Relaxed point defects in SrTe (Fm-3m)

Each is one defect in a periodic cell, named by the atoms that it adds and removes. Nearby atoms may have rearranged, and its site needn't be the most stable one. Unless it was free, the lattice is the bulk crystal's, which may come from another functional.

One Sr vacancy (Sr31Te32, net moment 0.7 μB), relaxed in r2SCAN:
63
Lattice="0 13.412 0 -13.412 0 0 -13.412 13.412 13.412" pbc="T T T"
Te -10.001 0 0
Sr -6.706 0 0
Te -3.411 0 0
Sr -10.097 3.315 0
Sr -3.315 3.315 0
Te -6.706 3.363 0
Te 0 3.411 0
Te -10.049 6.706 0
Sr -6.706 6.706 0
Te -3.363 6.706 0
Sr 0 6.706 0
Te -6.706 10.049 0
Te 0 10.001 0
Sr -10.097 10.097 0
Sr -3.315 10.097 0
Sr -13.412 3.315 3.315
Sr -6.706 3.348 3.348
Sr -10.064 6.706 3.348
Sr -3.348 6.706 3.348
Sr -13.412 10.097 3.315
Sr -6.706 10.064 3.348
Sr -10.097 13.412 3.315
Sr -3.315 13.412 3.315
Te -10.054 3.358 3.358
Te -3.358 3.358 3.358
Te -13.412 6.706 3.363
Te -6.706 6.706 3.356
Te -10.054 10.054 3.358
Te -3.358 10.054 3.358
Te -13.412 13.412 3.411
Te -6.706 13.412 3.363
Te -16.768 6.706 6.706
Sr -13.412 6.706 6.706
Te -10.056 6.706 6.706
Sr -6.706 6.706 6.706
Te -13.412 10.049 6.706
Sr -16.76 10.064 6.706
Sr -10.064 10.064 6.706
Te -6.706 10.056 6.706
Te -16.775 13.412 6.706
Sr -13.412 13.412 6.706
Te -10.049 13.412 6.706
Sr -6.706 13.412 6.706
Sr -16.76 16.76 6.706
Te -13.412 16.775 6.706
Sr -10.064 16.76 6.706
Te -6.706 16.768 6.706
Te -20.118 13.412 10.049
Te -13.412 13.412 10.001
Te -13.412 20.118 10.049
Sr -20.118 10.064 10.064
Te -16.77 10.054 10.054
Sr -13.412 10.097 10.097
Te -10.054 10.054 10.054
Sr -16.727 13.412 10.097
Sr -10.097 13.412 10.097
Sr -13.412 16.727 10.097
Sr -20.118 16.76 10.064
Te -16.77 16.77 10.054
Te -10.054 16.77 10.054
Te -20.118 20.118 10.056
Sr -16.76 20.118 10.064
Sr -10.064 20.118 10.064
